Relaxed crystal structures

AgAsSe2 (Cc), relaxed in r2SCAN:
{"group": "Cc", "cell": {"a": 12.998, "b": 5.615, "c": 5.658, "beta": 112.57}, "sites": [["Ag", "4a", 0.235, 0.2755, 0.208], ["As", "4a", -0.0025, 0.7826, -0.0076], ["Se", "4a", 0.9596, 0.7879, 0.3946], ["Se", "4a", 0.1922, 0.7698, 0.1547]]}

AgAsSe2 (P21/c), relaxed in r2SCAN:
{"group": "P2_1/c", "cell": {"a": 5.859, "b": 5.675, "c": 11.681, "beta": 86.13}, "sites": [["Ag", "4e", 0.287, 0.7189, -0.0098], ["As", "4e", 0.7931, 0.7733, 0.7846], ["Se", "4e", 0.7932, 0.2098, 0.7509], ["Se", "4e", 0.7562, 0.7668, 0.985]]}

AgAsSe2 (P21/c), relaxed in r2SCAN:
{"group": "P2_1/c", "cell": {"a": 12.005, "b": 6.336, "c": 5.884, "beta": 95.36}, "sites": [["Ag", "4e", 0.899, 0.246, -0.0179], ["As", "4e", 0.3225, 0.0567, 0.3175], ["Se", "4e", 0.3724, 0.0853, 0.7249], ["Se", "4e", 0.12, 0.0715, 0.2772]]}

AgAsSe2 (P2/c), relaxed in r2SCAN:
{"group": "P2/c", "cell": {"a": 11.282, "b": 6.99, "c": 5.875, "beta": 91.2}, "sites": [["Ag", "2e", 0, -0.0446, 0.25], ["Ag", "2e", 0, 0.5483, 0.25], ["As", "4g", 0.3314, 0.8196, 0.0267], ["Se", "4g", 0.3388, 0.8439, 0.441], ["Se", "4g", 0.1242, 0.7523, -0.0553]]}

AgAsSe2 (Pbam), relaxed in r2SCAN:
{"group": "Pbam", "cell": {"a": 8.361, "b": 12.032, "c": 3.79}, "sites": [["Ag", "2a", 0, 0, 0], ["Ag", "2c", 0, 0.5, 0], ["As", "4h", 0.76, 0.2143, 0.5], ["Se", "4g", 0.9535, 0.2448, 0], ["Se", "4h", 0.7468, 0.0191, 0.5]]}

AgAsSe2 (P21/c), relaxed in r2SCAN:
{"group": "P2_1/c", "cell": {"a": 5.958, "b": 11.427, "c": 5.608, "beta": 87.74}, "sites": [["Ag", "4e", 0.5921, 0.8836, 0.7556], ["As", "4e", 0.1028, 0.8541, 0.278], ["Se", "4e", 1.0456, 0.8572, 0.7254], ["Se", "4e", 0.4939, 0.8734, 0.2494]]}

Ag3AsSe4 (I-43m), relaxed in r2SCAN:
{"group": "I-43m", "cell": {"a": 7.129}, "sites": [["Ag", "6b", 0, 0.5, 0.5], ["As", "2a", 0, 0, 0], ["Se", "8c", 0.1883, 0.1883, 0.1883]]}

AgAsSe2 (C2/c), relaxed in r2SCAN:
{"group": "C2/c", "cell": {"a": 7.88, "b": 8.234, "c": 7.092, "beta": 126.45}, "sites": [["Ag", "4e", 0, 0.6338, 0.25], ["As", "4e", 0, 0.1574, 0.25], ["Se", "8f", 0.2377, 0.3487, 0.2633]]}

AgAsSe2 (P21/c), relaxed in r2SCAN:
{"group": "P2_1/c", "cell": {"a": 7.5, "b": 8.468, "c": 6.888, "beta": 114.53}, "sites": [["Ag", "4e", 0.1643, 0.1696, 0.5012], ["As", "4e", 0.2888, 0.682, 0.4793], ["Se", "4e", 0.07, 0.6121, 0.787], ["Se", "4e", 0.5119, 0.6723, 0.2888]]}
